Relaxed structures from a DFT study of an adlayer of NO on Si-terminated CoSi2(111)

They can include metastable forms and reference structures, such as a clean host or a free molecule. Learned potentials proposed many of the starting structures, and made any amorphous part.

A slab (Co36N6O6Si72), relaxed in rev-vdW-DF2 with the first 54 atoms held:
120
Lattice="11.3475 0 0 -5.6737 9.8272 0 0 0 27.5" pbc="T T F"
Si 0 2.184 6
Si 3.783 2.184 6
Si 7.565 2.184 6
Si -1.891 5.46 6
Si 1.891 5.46 6
Si 5.674 5.46 6
Si -3.782 8.735 6
Si 0 8.735 6
Si 3.783 8.735 6
Co 1.891 1.092 6.772
Co 5.674 1.092 6.772
Co 9.456 1.092 6.772
Co 0 4.368 6.772
Co 3.783 4.368 6.772
Co 7.565 4.368 6.772
Co -1.891 7.643 6.772
Co 1.891 7.643 6.772
Co 5.674 7.643 6.772
Si 0 0 7.544
Si 3.783 0 7.544
Si 7.565 0 7.544
Si -1.891 3.276 7.544
Si 1.891 3.276 7.544
Si 5.674 3.276 7.544
Si -3.783 6.552 7.544
Si 0 6.552 7.544
Si 3.783 6.552 7.544
Si 1.891 1.092 9.088
Si 5.674 1.092 9.088
Si 9.456 1.092 9.088
Si 0 4.368 9.088
Si 3.783 4.368 9.088
Si 7.565 4.368 9.088
Si -1.891 7.643 9.088
Si 1.891 7.643 9.088
Si 5.674 7.643 9.088
Co 0 0 9.861
Co 3.783 0 9.861
Co 7.565 0 9.861
Co -1.891 3.276 9.861
Co 1.891 3.276 9.861
Co 5.674 3.276 9.861
Co -3.783 6.552 9.861
Co 0 6.552 9.861
Co 3.783 6.552 9.861
Si 0 2.184 10.633
Si 3.783 2.184 10.633
Si 7.565 2.184 10.633
Si -1.891 5.46 10.633
Si 1.891 5.46 10.633
Si 5.674 5.46 10.633
Si -3.782 8.735 10.633
Si 0 8.735 10.633
Si 3.783 8.735 10.633
Si -1.851 3.23 12.201
Si 5.721 3.241 12.166
Si 1.855 3.271 12.181
Si -3.72 6.528 12.182
Si 3.794 6.549 12.159
Si 0.014 6.609 12.168
Si -1.928 9.82 12.169
Si 1.946 9.825 12.196
Si 5.665 9.777 12.201
Co 3.765 2.177 12.878
Co 5.719 5.446 12.894
Co -0.005 8.826 12.89
Co 0.012 2.116 13.006
Co 7.602 2.16 13.015
Co -1.803 5.431 12.964
Co 1.855 5.501 12.957
Co -3.792 8.696 12.981
Co 3.779 8.671 13.028
Si 3.784 4.357 13.511
Si 5.644 1.166 13.741
Si 7.622 4.368 13.7
Si -1.846 7.641 13.673
Si 9.481 1.033 13.82
Si 1.939 1.07 13.751
Si 0.031 4.291 13.815
Si 5.668 7.605 13.776
Si 1.818 7.695 13.752
Si 5.815 5.393 15.145
Si 3.791 2.372 15.165
Si -0.065 8.931 15.152
Si 0.102 2.032 15.347
Si 7.574 2.148 15.305
Si -1.784 5.382 15.273
Si 1.76 5.506 15.253
Si -3.81 8.636 15.253
Si 3.689 8.578 15.365
Co 3.736 4.64 15.699
Co -1.693 7.651 15.947
Co 7.619 4.444 16.037
Co 2.108 1.044 16.096
Co 9.459 0.986 16.145
Co 5.523 1.296 16.114
Co 1.583 7.751 16.081
Co 0.023 4.201 16.168
Co 5.609 7.47 16.15
Si 2.097 3.358 16.79
Si -3.679 6.597 16.789
Si 5.74 9.71 16.836
Si 7.504 0.043 16.881
Si 9.519 3.115 16.977
Si 5.819 3.378 17.051
Si -0.118 6.161 17.274
Si 4.083 6.188 17.332
N 4.333 4.342 17.578
Si -1.987 9.148 17.569
N 1.514 6.886 17.657
N 2.281 0.359 17.849
N 6.024 0.562 17.77
N 8.108 3.907 17.777
N -2.338 7.36 17.824
O 3.212 3.583 18.134
O 2.596 6.296 18.26
O -4.639 9.614 18.288
O 6.993 3.288 18.37
O -0.564 9.518 18.408
O -1.296 6.562 18.477

A slab (Co36N6O6Si72), relaxed in rev-vdW-DF2 with the first 54 atoms held:
120
Lattice="11.3475 0 0 -5.6737 9.8272 0 0 0 27.5" pbc="T T F"
Si 0 2.184 6
Si 3.783 2.184 6
Si 7.565 2.184 6
Si -1.891 5.46 6
Si 1.891 5.46 6
Si 5.674 5.46 6
Si -3.782 8.735 6
Si 0 8.735 6
Si 3.783 8.735 6
Co 1.891 1.092 6.772
Co 5.674 1.092 6.772
Co 9.456 1.092 6.772
Co 0 4.368 6.772
Co 3.783 4.368 6.772
Co 7.565 4.368 6.772
Co -1.891 7.643 6.772
Co 1.891 7.643 6.772
Co 5.674 7.643 6.772
Si 0 0 7.544
Si 3.783 0 7.544
Si 7.565 0 7.544
Si -1.891 3.276 7.544
Si 1.891 3.276 7.544
Si 5.674 3.276 7.544
Si -3.783 6.552 7.544
Si 0 6.552 7.544
Si 3.783 6.552 7.544
Si 1.891 1.092 9.088
Si 5.674 1.092 9.088
Si 9.456 1.092 9.088
Si 0 4.368 9.088
Si 3.783 4.368 9.088
Si 7.565 4.368 9.088
Si -1.891 7.643 9.088
Si 1.891 7.643 9.088
Si 5.674 7.643 9.088
Co 0 0 9.861
Co 3.783 0 9.861
Co 7.565 0 9.861
Co -1.891 3.276 9.861
Co 1.891 3.276 9.861
Co 5.674 3.276 9.861
Co -3.783 6.552 9.861
Co 0 6.552 9.861
Co 3.783 6.552 9.861
Si 0 2.184 10.633
Si 3.783 2.184 10.633
Si 7.565 2.184 10.633
Si -1.891 5.46 10.633
Si 1.891 5.46 10.633
Si 5.674 5.46 10.633
Si -3.782 8.735 10.633
Si 0 8.735 10.633
Si 3.783 8.735 10.633
Si 5.701 3.226 12.2
Si 1.906 3.25 12.179
Si 9.417 3.264 12.179
Si 3.838 6.533 12.18
Si -3.78 6.606 12.161
Si 0.022 6.556 12.166
Si -1.823 9.822 12.194
Si 1.907 9.777 12.195
Si 5.645 9.826 12.174
Co -0.043 2.172 12.912
Co -1.939 5.494 12.91
Co 1.946 5.454 12.915
Co -3.775 8.816 12.891
Co 7.569 2.115 12.988
Co 3.787 2.165 12.989
Co 5.739 5.423 12.955
Co 0.031 8.691 13.031
Co 3.792 8.695 12.995
Si -0.019 4.376 13.539
Si 1.847 1.15 13.746
Si 3.834 4.352 13.732
Si 5.735 7.632 13.669
Si -1.92 7.68 13.71
Si 5.681 1.046 13.828
Si 9.475 1.051 13.805
Si 7.607 4.292 13.785
Si 1.909 7.623 13.813
Si -3.818 8.896 15.146
Si -0.008 2.321 15.201
Si 2.032 5.437 15.162
Si 5.761 5.379 15.249
Si -1.938 5.495 15.2
Si 7.65 2.029 15.329
Si 3.779 2.152 15.301
Si 3.847 8.599 15.268
Si 0.023 8.626 15.369
Co 0.005 4.589 15.739
Co 5.933 7.587 15.949
Co -2.105 7.749 16.02
Co 1.734 1.232 16.12
Co 7.668 4.208 16.11
Co 3.84 4.36 16.077
Co 9.597 1.002 16.17
Co 5.617 1.067 16.192
Co 1.913 7.494 16.22
Si 3.705 0.035 16.744
Si 5.705 3.328 16.729
Si -1.683 3.34 16.82
Si 1.848 3.438 16.767
Si 3.932 6.494 16.906
Si 7.513 6.145 17.233
Si 2.365 9.427 17.243
Si 0.338 6.208 17.32
N 0.515 4.372 17.643
N -2.214 6.909 17.598
Si 5.853 9.081 17.584
N 6.632 0.723 17.695
N 2.39 0.557 17.805
N 5.337 7.326 17.835
N 10.165 0.326 17.871
O -0.617 3.631 18.183
O -1.149 6.346 18.242
O 6.354 6.472 18.468
O -4.099 9.405 18.463
O 3.427 9.418 18.571
O 6.582 1.28 18.791

A slab (Co36N6O6Si72), relaxed in rev-vdW-DF2 with the first 54 atoms held:
120
Lattice="11.3475 0 0 -5.6737 9.8272 0 0 0 27.5" pbc="T T F"
Si 0 2.184 6
Si 3.783 2.184 6
Si 7.565 2.184 6
Si -1.891 5.46 6
Si 1.891 5.46 6
Si 5.674 5.46 6
Si -3.782 8.735 6
Si 0 8.735 6
Si 3.783 8.735 6
Co 1.891 1.092 6.772
Co 5.674 1.092 6.772
Co 9.456 1.092 6.772
Co 0 4.368 6.772
Co 3.783 4.368 6.772
Co 7.565 4.368 6.772
Co -1.891 7.643 6.772
Co 1.891 7.643 6.772
Co 5.674 7.643 6.772
Si 0 0 7.544
Si 3.783 0 7.544
Si 7.565 0 7.544
Si -1.891 3.276 7.544
Si 1.891 3.276 7.544
Si 5.674 3.276 7.544
Si -3.783 6.552 7.544
Si 0 6.552 7.544
Si 3.783 6.552 7.544
Si 1.891 1.092 9.088
Si 5.674 1.092 9.088
Si 9.456 1.092 9.088
Si 0 4.368 9.088
Si 3.783 4.368 9.088
Si 7.565 4.368 9.088
Si -1.891 7.643 9.088
Si 1.891 7.643 9.088
Si 5.674 7.643 9.088
Co 0 0 9.861
Co 3.783 0 9.861
Co 7.565 0 9.861
Co -1.891 3.276 9.861
Co 1.891 3.276 9.861
Co 5.674 3.276 9.861
Co -3.783 6.552 9.861
Co 0 6.552 9.861
Co 3.783 6.552 9.861
Si 0 2.184 10.633
Si 3.783 2.184 10.633
Si 7.565 2.184 10.633
Si -1.891 5.46 10.633
Si 1.891 5.46 10.633
Si 5.674 5.46 10.633
Si -3.782 8.735 10.633
Si 0 8.735 10.633
Si 3.783 8.735 10.633
Si -1.848 3.232 12.183
Si 1.892 3.265 12.188
Si 5.659 3.259 12.181
Si -3.772 6.539 12.161
Si 0.039 6.552 12.172
Si 3.769 6.575 12.18
Si -5.624 9.807 12.185
Si -1.845 9.81 12.184
Si 1.927 9.809 12.195
Co 3.763 2.163 12.948
Co 7.572 2.184 12.929
Co -1.844 5.447 12.896
Co 5.637 5.47 12.927
Co -3.722 8.709 12.925
Co 0.031 2.137 12.993
Co 1.892 5.464 12.969
Co 0.034 8.716 12.972
Co 3.838 8.753 12.989
Si 7.565 4.383 13.582
Si 5.685 1.081 13.69
Si 0.011 4.335 13.738
Si 3.76 4.345 13.737
Si -1.845 7.615 13.739
Si 5.722 7.653 13.726
Si 1.919 1.045 13.787
Si 9.434 1.099 13.781
Si 1.933 7.659 13.769
Si -1.793 5.415 15.137
Si 7.563 2.322 15.223
Si 5.505 5.486 15.21
Si -3.72 8.683 15.19
Si 0.052 2.064 15.305
Si 3.772 2.135 15.272
Si 1.842 5.393 15.259
Si -0.041 8.599 15.291
Si 3.85 8.662 15.284
Co 7.492 4.678 15.816
Co 5.688 1.145 15.965
Co 9.347 1.205 16.133
Co -0.065 4.258 16.082
Co 3.733 4.299 16.064
Co -1.947 7.467 16.125
Co 2.005 7.648 16.089
Co 5.855 7.615 16.074
Co 1.961 0.954 16.152
Si 1.846 3.211 16.742
Si 5.741 3.343 16.725
Si 9.278 3.415 16.793
Si -1.747 9.73 16.847
Si -5.635 9.796 16.889
Si 3.567 6.294 17.189
Si 2.078 9.683 17.156
Si -0.301 6.182 17.288
Si 7.467 6.026 17.612
N 1.311 6.891 17.633
N 6.149 0.487 17.654
N 7.903 4.254 17.742
N 5.128 7.018 17.686
N 9.948 0.497 17.775
N -2.459 7.002 17.905
O 6.757 3.43 18.146
O -0.583 9.546 18.18
O 2.276 6.262 18.413
O 3.286 9.559 18.421
O 6.037 6.23 18.486
O -1.37 6.325 18.612

A slab (Co36N9O9Si72), relaxed in rev-vdW-DF2 with the first 54 atoms held:
126
Lattice="11.3475 0 0 -5.6737 9.8272 0 0 0 27.5" pbc="T T F"
Si 0 2.184 6
Si 3.783 2.184 6
Si 7.565 2.184 6
Si -1.891 5.46 6
Si 1.891 5.46 6
Si 5.674 5.46 6
Si -3.782 8.735 6
Si 0 8.735 6
Si 3.783 8.735 6
Co 1.891 1.092 6.772
Co 5.674 1.092 6.772
Co 9.456 1.092 6.772
Co 0 4.368 6.772
Co 3.783 4.368 6.772
Co 7.565 4.368 6.772
Co -1.891 7.643 6.772
Co 1.891 7.643 6.772
Co 5.674 7.643 6.772
Si 0 0 7.544
Si 3.783 0 7.544
Si 7.565 0 7.544
Si -1.891 3.276 7.544
Si 1.891 3.276 7.544
Si 5.674 3.276 7.544
Si -3.783 6.552 7.544
Si 0 6.552 7.544
Si 3.783 6.552 7.544
Si 1.891 1.092 9.088
Si 5.674 1.092 9.088
Si 9.456 1.092 9.088
Si 0 4.368 9.088
Si 3.783 4.368 9.088
Si 7.565 4.368 9.088
Si -1.891 7.643 9.088
Si 1.891 7.643 9.088
Si 5.674 7.643 9.088
Co 0 0 9.861
Co 3.783 0 9.861
Co 7.565 0 9.861
Co -1.891 3.276 9.861
Co 1.891 3.276 9.861
Co 5.674 3.276 9.861
Co -3.783 6.552 9.861
Co 0 6.552 9.861
Co 3.783 6.552 9.861
Si 0 2.184 10.633
Si 3.783 2.184 10.633
Si 7.565 2.184 10.633
Si -1.891 5.46 10.633
Si 1.891 5.46 10.633
Si 5.674 5.46 10.633
Si -3.782 8.735 10.633
Si 0 8.735 10.633
Si 3.783 8.735 10.633
Si 1.867 3.248 12.184
Si 9.449 3.192 12.188
Si 5.647 3.252 12.181
Si -0.039 6.57 12.165
Si 3.741 6.585 12.169
Si 7.535 6.567 12.169
Si -5.587 9.801 12.198
Si -1.815 9.818 12.196
Si 1.959 9.812 12.202
Co -1.949 5.417 12.851
Co 1.824 5.483 12.892
Co 5.605 5.487 12.898
Co 0.013 2.121 13.001
Co 3.762 2.16 12.953
Co 7.529 2.15 12.988
Co -3.678 8.737 12.985
Co 0.08 8.741 13.004
Co 3.876 8.759 12.985
Si 7.484 4.353 13.649
Si -0.053 4.333 13.652
Si 3.709 4.362 13.659
Si -1.81 7.589 13.721
Si 9.446 1.102 13.847
Si 1.988 7.65 13.777
Si 5.774 7.657 13.783
Si 1.918 1.073 13.872
Si 5.65 1.092 13.851
Si -2.035 5.305 15.099
Si 1.724 5.445 15.166
Si 5.47 5.455 15.166
Si 3.803 2.229 15.285
Si 7.518 2.235 15.331
Si -3.587 8.623 15.294
Si 0.133 8.611 15.319
Si 3.932 8.675 15.287
Si 0.061 2.127 15.366
Co -0.21 4.443 15.905
Co 3.534 4.489 15.907
Co 7.321 4.576 15.903
Co -1.583 7.337 15.98
Co 2.143 7.537 16.093
Co 5.925 7.528 16.118
Co 1.949 1.089 16.219
Co 5.613 1.193 16.187
Co 9.343 1.198 16.158
Si -1.798 3.279 17.137
Si 5.8 3.318 17.122
Si 1.995 3.224 17.163
Si -5.328 9.607 17.196
Si 2.212 9.578 17.171
N 6.236 0.232 17.649
Si 0.048 5.91 17.59
Si 3.858 5.914 17.599
Si 7.645 6.07 17.573
Si -1.742 8.781 17.588
N 10.091 0.365 17.674
N 8.078 4.246 17.721
N 2.617 0.107 17.762
N 0.481 4.121 17.771
N 4.268 4.123 17.755
N 1.509 6.865 17.752
N 5.285 6.902 17.804
N -2.213 7.037 17.971
O -0.584 3.316 18.389
O 3.227 3.317 18.397
O 7.024 3.442 18.364
O -0.298 9.229 18.392
O -4.176 9.313 18.44
O 3.477 9.422 18.376
O 2.528 6.249 18.576
O 6.338 6.297 18.611
O -1.189 6.252 18.698

A slab (Co36N9O9Si72), relaxed in rev-vdW-DF2 with the first 54 atoms held:
126
Lattice="11.3475 0 0 -5.6737 9.8272 0 0 0 27.5" pbc="T T F"
Si 0 2.184 6
Si 3.783 2.184 6
Si 7.565 2.184 6
Si -1.891 5.46 6
Si 1.891 5.46 6
Si 5.674 5.46 6
Si -3.782 8.735 6
Si 0 8.735 6
Si 3.783 8.735 6
Co 1.891 1.092 6.772
Co 5.674 1.092 6.772
Co 9.456 1.092 6.772
Co 0 4.368 6.772
Co 3.783 4.368 6.772
Co 7.565 4.368 6.772
Co -1.891 7.643 6.772
Co 1.891 7.643 6.772
Co 5.674 7.643 6.772
Si 0 0 7.544
Si 3.783 0 7.544
Si 7.565 0 7.544
Si -1.891 3.276 7.544
Si 1.891 3.276 7.544
Si 5.674 3.276 7.544
Si -3.783 6.552 7.544
Si 0 6.552 7.544
Si 3.783 6.552 7.544
Si 1.891 1.092 9.088
Si 5.674 1.092 9.088
Si 9.456 1.092 9.088
Si 0 4.368 9.088
Si 3.783 4.368 9.088
Si 7.565 4.368 9.088
Si -1.891 7.643 9.088
Si 1.891 7.643 9.088
Si 5.674 7.643 9.088
Co 0 0 9.861
Co 3.783 0 9.861
Co 7.565 0 9.861
Co -1.891 3.276 9.861
Co 1.891 3.276 9.861
Co 5.674 3.276 9.861
Co -3.783 6.552 9.861
Co 0 6.552 9.861
Co 3.783 6.552 9.861
Si 0 2.184 10.633
Si 3.783 2.184 10.633
Si 7.565 2.184 10.633
Si -1.891 5.46 10.633
Si 1.891 5.46 10.633
Si 5.674 5.46 10.633
Si -3.782 8.735 10.633
Si 0 8.735 10.633
Si 3.783 8.735 10.633
Si 1.912 3.265 12.136
Si -0.022 6.611 12.143
Si 3.775 0.022 12.187
Si 7.622 -0.001 12.173
Si 5.66 3.209 12.174
Si 9.425 3.221 12.163
Si -3.748 6.551 12.181
Si 3.846 6.568 12.164
Si -5.629 9.819 12.168
Co 1.89 5.513 12.807
Co 0.017 2.165 12.918
Co 3.732 2.204 13.008
Co 5.714 5.413 12.971
Co 0.034 8.812 12.987
Co 3.839 8.761 12.969
Co 7.524 2.093 13.135
Co -1.879 5.431 13.091
Co -3.778 8.752 13.091
Si 0.055 4.349 13.448
Si 7.546 4.276 13.627
Si 3.742 4.42 13.632
Si -1.865 7.66 13.615
Si 5.682 7.598 13.705
Si 1.942 7.672 13.718
Si 1.862 1.121 13.797
Si 9.51 1.14 13.782
Si 5.53 1.177 13.84
Si 1.788 5.511 15.016
Si -0.01 2.486 15.19
Si -0.051 8.775 15.186
Si 4.047 8.917 15.224
Si 3.661 2.413 15.31
Si 5.92 5.205 15.319
Si -3.811 8.299 15.348
Si -2.482 5.284 15.43
Si 7.49 1.612 15.46
Co -0.321 4.853 15.58
Co -1.634 7.378 15.846
Co 3.702 4.75 15.898
Co 2.91 7.191 15.966
Co 5.557 7.328 16.013
Co 9.67 1.212 16.115
N 1.086 9.795 16.13
Co 1.763 1.545 16.156
Co 5.362 1.305 16.373
N -3.523 9.599 16.688
Si -1.672 3.358 16.786
Si 5.338 3.424 16.948
Si 1.904 3.673 16.941
Co 7.492 4.25 17.048
Si 2.176 8.878 17.108
Si -0.045 6.4 17.278
Si -1.9 9.065 17.253
N 0.373 4.607 17.437
Si 7.448 6.494 17.356
Si 5.369 8.978 17.505
N 1.546 7.234 17.579
Si 3.816 6.264 17.766
N -2.302 7.368 17.771
O -4.483 9.694 17.84
N 9.852 0.362 17.872
N 4.131 4.463 17.878
O 4.682 0.304 17.981
O -0.631 3.78 18.113
N 5.234 7.284 18.188
O 2.943 3.728 18.346
O 2.925 9.587 18.403
O -1.232 6.643 18.498
O 2.391 6.592 18.65
N 7.658 3.868 18.659
O 6.478 6.785 18.761
O 7.793 3.798 19.807

A slab (Co36N9O9Si72), relaxed in rev-vdW-DF2 with the first 54 atoms held:
126
Lattice="11.3475 0 0 -5.6737 9.8272 0 0 0 27.5" pbc="T T F"
Si 0 2.184 6
Si 3.783 2.184 6
Si 7.565 2.184 6
Si -1.891 5.46 6
Si 1.891 5.46 6
Si 5.674 5.46 6
Si -3.782 8.735 6
Si 0 8.735 6
Si 3.783 8.735 6
Co 1.891 1.092 6.772
Co 5.674 1.092 6.772
Co 9.456 1.092 6.772
Co 0 4.368 6.772
Co 3.783 4.368 6.772
Co 7.565 4.368 6.772
Co -1.891 7.643 6.772
Co 1.891 7.643 6.772
Co 5.674 7.643 6.772
Si 0 0 7.544
Si 3.783 0 7.544
Si 7.565 0 7.544
Si -1.891 3.276 7.544
Si 1.891 3.276 7.544
Si 5.674 3.276 7.544
Si -3.783 6.552 7.544
Si 0 6.552 7.544
Si 3.783 6.552 7.544
Si 1.891 1.092 9.088
Si 5.674 1.092 9.088
Si 9.456 1.092 9.088
Si 0 4.368 9.088
Si 3.783 4.368 9.088
Si 7.565 4.368 9.088
Si -1.891 7.643 9.088
Si 1.891 7.643 9.088
Si 5.674 7.643 9.088
Co 0 0 9.861
Co 3.783 0 9.861
Co 7.565 0 9.861
Co -1.891 3.276 9.861
Co 1.891 3.276 9.861
Co 5.674 3.276 9.861
Co -3.783 6.552 9.861
Co 0 6.552 9.861
Co 3.783 6.552 9.861
Si 0 2.184 10.633
Si 3.783 2.184 10.633
Si 7.565 2.184 10.633
Si -1.891 5.46 10.633
Si 1.891 5.46 10.633
Si 5.674 5.46 10.633
Si -3.782 8.735 10.633
Si 0 8.735 10.633
Si 3.783 8.735 10.633
Si 0.014 0.023 12.191
Si 7.621 0.019 12.185
Si 1.933 3.214 12.178
Si 5.664 3.229 12.17
Si -1.853 3.258 12.18
Si 0.025 6.532 12.173
Si 7.541 6.536 12.166
Si 3.75 6.585 12.187
Si -1.866 9.825 12.171
Co 7.588 2.205 12.928
Co 5.579 5.417 12.885
Co -1.889 5.452 12.92
Co -3.774 8.728 12.918
Co 0.039 8.748 12.911
Co 3.812 2.125 13.021
Co 0.03 2.198 12.999
Co 1.883 5.385 12.972
Co 3.823 8.784 13.079
Si 7.52 4.4 13.615
Si 1.891 7.609 13.645
Si 5.701 7.606 13.701
Si -1.852 7.662 13.668
Si 1.9 1.067 13.797
Si 5.75 1.078 13.776
Si 9.461 1.141 13.77
Si 3.741 4.285 13.804
Si -0.023 4.367 13.805
Si 7.624 2.359 15.198
Si 5.47 5.398 15.154
Si -1.829 5.495 15.187
Si -3.716 8.704 15.2
Si 0.045 8.69 15.214
Si 3.916 2.024 15.319
Si 0.068 2.153 15.281
Si 1.882 5.417 15.266
Si 3.965 8.655 15.479
Co 7.433 4.701 15.867
Co 2.036 7.643 15.864
Co -1.78 7.661 15.939
Co 6.001 7.424 15.967
Co 1.936 1.046 16.148
Co 5.91 1.129 16.108
Co 9.461 1.371 16.074
Co 3.779 4.316 16.291
Co -0.044 4.442 16.295
Si 1.893 3.207 16.65
Si 9.283 3.52 16.791
Si 6.027 3.212 16.988
Si 3.554 6.433 17.14
Si -0.241 6.526 17.18
N 4.201 9.723 17.2
Si 7.429 6.25 17.549
Si 1.689 9.077 17.497
Si 5.681 8.84 17.553
Si -2.095 9.03 17.623
N 1.306 7.312 17.743
N 2.204 0.241 17.839
N 6.016 0.287 17.816
N 4.4 3.66 17.843
N 8.044 4.483 17.763
N 5.109 7.142 17.839
N 0.709 3.863 17.875
N -2.462 7.254 17.929
O 3.126 9.576 18.219
O 7.039 3.583 18.336
O 2.344 6.511 18.394
O -1.311 6.572 18.541
O -0.793 9.592 18.509
O 6.065 6.299 18.588
O -4.573 9.487 18.62
O 4.084 3.439 18.99
O 0.456 3.819 19.054

A slab (Co36N9O9Si72), relaxed in rev-vdW-DF2 with the first 54 atoms held:
126
Lattice="11.3475 0 0 -5.6737 9.8272 0 0 0 27.5" pbc="T T F"
Si 0 2.184 6
Si 3.783 2.184 6
Si 7.565 2.184 6
Si -1.891 5.46 6
Si 1.891 5.46 6
Si 5.674 5.46 6
Si -3.782 8.735 6
Si 0 8.735 6
Si 3.783 8.735 6
Co 1.891 1.092 6.772
Co 5.674 1.092 6.772
Co 9.456 1.092 6.772
Co 0 4.368 6.772
Co 3.783 4.368 6.772
Co 7.565 4.368 6.772
Co -1.891 7.643 6.772
Co 1.891 7.643 6.772
Co 5.674 7.643 6.772
Si 0 0 7.544
Si 3.783 0 7.544
Si 7.565 0 7.544
Si -1.891 3.276 7.544
Si 1.891 3.276 7.544
Si 5.674 3.276 7.544
Si -3.783 6.552 7.544
Si 0 6.552 7.544
Si 3.783 6.552 7.544
Si 1.891 1.092 9.088
Si 5.674 1.092 9.088
Si 9.456 1.092 9.088
Si 0 4.368 9.088
Si 3.783 4.368 9.088
Si 7.565 4.368 9.088
Si -1.891 7.643 9.088
Si 1.891 7.643 9.088
Si 5.674 7.643 9.088
Co 0 0 9.861
Co 3.783 0 9.861
Co 7.565 0 9.861
Co -1.891 3.276 9.861
Co 1.891 3.276 9.861
Co 5.674 3.276 9.861
Co -3.783 6.552 9.861
Co 0 6.552 9.861
Co 3.783 6.552 9.861
Si 0 2.184 10.633
Si 3.783 2.184 10.633
Si 7.565 2.184 10.633
Si -1.891 5.46 10.633
Si 1.891 5.46 10.633
Si 5.674 5.46 10.633
Si -3.782 8.735 10.633
Si 0 8.735 10.633
Si 3.783 8.735 10.633
Si 7.561 -0.001 12.204
Si 1.899 3.211 12.185
Si 9.463 3.213 12.18
Si 5.654 3.281 12.173
Si 0.015 6.574 12.178
Si 3.758 6.601 12.175
Si 7.555 6.564 12.161
Si -5.655 9.815 12.179
Si -1.813 9.784 12.203
Co -1.887 5.425 12.861
Co 1.881 5.448 12.858
Co 5.636 5.506 12.914
Co 0.011 2.119 13.019
Co 3.798 2.121 12.977
Co 7.525 2.188 12.966
Co -3.756 8.764 12.959
Co 3.787 8.788 12.981
Co 0.069 8.685 13.154
Si 0.004 4.333 13.639
Si 7.535 4.394 13.64
Si 3.77 4.316 13.666
Si -1.936 7.581 13.668
Si 5.689 1.107 13.822
Si 9.419 1.153 13.825
Si 5.701 7.685 13.752
Si 1.931 1.094 13.892
Si 1.988 7.581 13.864
Si -1.807 5.324 15.106
Si 1.885 5.311 15.098
Si 5.543 5.506 15.174
Si 3.879 2.171 15.341
Si 7.627 2.406 15.28
Si -3.829 8.748 15.274
Si -0.333 8.725 15.332
Si 3.963 8.87 15.254
Si 0.075 2.144 15.37
Co -0.002 4.442 15.919
Co 3.694 4.413 15.93
Co 7.501 4.753 15.899
Co -2.111 7.413 15.947
Co 3.042 6.985 16.03
Co 5.854 1.253 16.147
Co 1.911 1.1 16.239
Co 9.377 1.261 16.158
Co 5.697 7.622 16.152
N 0.665 9.267 16.815
Si -1.586 3.332 17.144
Si 6.001 3.389 17.072
Si 2.201 3.139 17.231
Si 2.282 8.611 17.225
Si -5.404 9.698 17.292
Si 0.391 5.883 17.527
Si -3.384 6.099 17.641
Si -1.851 8.833 17.581
N 9.967 0.406 17.716
N 8.294 4.292 17.714
Si 4.126 5.926 17.739
N 1.902 6.893 17.747
N 0.729 4.104 17.794
N 4.469 4.138 17.765
N 2.568 0.178 17.873
N 5.522 6.931 17.909
O -0.298 9.421 17.974
N -1.962 7.097 18.091
O 7.204 3.543 18.349
O 3.309 9.368 18.328
O 3.456 3.303 18.436
O -0.384 3.376 18.422
O -4.26 9.449 18.545
O -0.745 6.463 18.625
O 6.699 6.535 18.634
O 2.811 6.266 18.762
